Relaxed structures from a DFT study of the gas-phase reaction Hf(CH3O)(MeCp)2(CH3) + C6H5OH → Hf(OC6H5)(MeCp)2(CH3) + CH3OH; second reactant: a molecular model of a phenolic hydroxyl, surface modeled: an oxidised carbon mask, or a resist

They can include metastable forms and fragments. Learned potentials proposed many of the starting structures.

A free molecule (19 C, 22 H, 1 Hf and 1 O atoms, singlet), relaxed in ωB97X-D3(BJ):
43
pbc="F F F"
Hf -0.909 -0.084 0.808
C -1.786 1.947 1.284
H -1.849 2.574 0.378
H -2.804 1.905 1.711
H -1.152 2.487 2.008
C 2.23 -1.127 2.097
H 2.817 -1.51 2.947
H 2.633 -0.147 1.807
H 2.371 -1.815 1.25
C 0.779 -1.02 2.468
C -0.221 -2.003 2.247
H -0.055 -2.977 1.785
C -1.45 -1.526 2.789
H -2.401 -2.059 2.79
C -1.22 -0.234 3.305
H -1.962 0.418 3.765
C 0.151 0.083 3.094
H 0.638 1.023 3.354
C -0.024 -2.111 -1.912
H -0.337 -2.722 -2.774
H 0.713 -1.378 -2.266
H 0.475 -2.78 -1.193
C -1.211 -1.429 -1.291
C -1.68 -0.117 -1.582
H -1.204 0.581 -2.272
C -2.835 0.131 -0.803
H -3.419 1.05 -0.797
C -3.083 -1.015 -0.01
H -3.898 -1.137 0.703
C -2.086 -1.979 -0.322
H -2.003 -2.977 0.109
O 0.799 0.564 0.026
C 1.418 1.105 -1.033
C 0.938 2.29 -1.616
H 0.056 2.767 -1.182
C 1.59 2.843 -2.718
H 1.205 3.767 -3.161
C 2.725 2.232 -3.256
H 3.231 2.668 -4.121
C 3.208 1.059 -2.671
H 4.1 0.573 -3.078
C 2.567 0.498 -1.567
H 2.942 -0.417 -1.1

The products' complex (20 C, 26 H, 1 Hf and 2 O atoms, singlet), relaxed in ωB97X-D3(BJ):
49
pbc="F F F"
Hf 0.777 0.766 0.896
C 0.366 -0.649 2.612
H 0.899 -0.369 3.538
H 0.653 -1.687 2.377
H -0.711 -0.657 2.856
C 2.249 -2.449 0.053
H 1.641 -2.688 -0.83
H 1.725 -2.831 0.94
H 3.204 -2.992 -0.032
C 2.511 -0.971 0.152
C 2.38 -0.025 -0.892
H 1.983 -0.237 -1.884
C 2.817 1.24 -0.422
H 2.845 2.161 -1.004
C 3.245 1.074 0.924
H 3.65 1.853 1.569
C 3.042 -0.279 1.279
H 3.259 -0.727 2.248
C -2.576 1.764 1.266
H -2.841 1.72 0.202
H -3.294 2.43 1.771
H -2.692 0.755 1.69
C -1.173 2.272 1.44
C -0.387 2.182 2.617
H -0.698 1.725 3.554
C 0.873 2.786 2.367
H 1.693 2.871 3.08
C 0.866 3.262 1.032
H 1.681 3.784 0.533
C -0.388 2.938 0.458
H -0.708 3.145 -0.564
C -2.945 1.21 -2.792
H -2.788 0.22 -3.257
H -3.347 1.893 -3.555
H -3.706 1.099 -1.996
O -1.739 1.769 -2.304
O -0.609 0 -0.373
H -1.377 1.169 -1.629
C -0.763 -1.218 -0.945
C -1.194 -2.308 -0.176
H -1.401 -2.154 0.885
C -1.336 -3.565 -0.764
H -1.665 -4.41 -0.152
C -1.058 -3.752 -2.121
H -1.168 -4.739 -2.577
C -0.651 -2.66 -2.89
H -0.441 -2.789 -3.957
C -0.506 -1.397 -2.313
H -0.197 -0.536 -2.912

The reactants' complex (20 C, 26 H, 1 Hf and 2 O atoms, singlet), relaxed in ωB97X-D3(BJ):
49
pbc="F F F"
Hf 0.462 1.337 0.634
C 1.286 -0.594 1.472
H 1.915 -0.444 2.368
H 1.905 -1.134 0.736
H 0.467 -1.274 1.763
C 2.607 0.34 -1.987
H 1.787 0.281 -2.716
H 2.676 -0.63 -1.473
H 3.544 0.49 -2.546
C 2.39 1.457 -1.004
C 1.607 2.626 -1.196
H 1.035 2.868 -2.092
C 1.682 3.419 -0.024
H 1.192 4.379 0.132
C 2.516 2.742 0.904
H 2.786 3.088 1.901
C 2.953 1.539 0.296
H 3.601 0.793 0.751
C -3.065 1.762 0.418
H -2.914 2.383 -0.478
H -3.996 2.096 0.903
H -3.205 0.72 0.1
C -1.911 1.889 1.37
C -1.431 0.886 2.244
H -1.808 -0.135 2.298
C -0.365 1.432 3.015
H 0.205 0.902 3.777
C -0.172 2.766 2.607
H 0.564 3.462 3.007
C -1.104 3.042 1.564
H -1.226 3.992 1.044
C -0.969 0.535 -2.204
H -2.04 0.79 -2.283
H -0.825 -0.461 -2.659
H -0.399 1.27 -2.8
O -0.557 0.527 -0.866
O -1.959 -1.659 0.05
H -1.403 -0.896 -0.218
C -1.369 -2.82 -0.348
C -2.051 -4.02 -0.109
H -3.025 -3.981 0.385
C -1.483 -5.23 -0.502
H -2.024 -6.162 -0.31
C -0.237 -5.264 -1.134
H 0.204 -6.216 -1.439
C 0.438 -4.065 -1.368
H 1.416 -4.074 -1.857
C -0.118 -2.845 -0.979
H 0.417 -1.907 -1.147
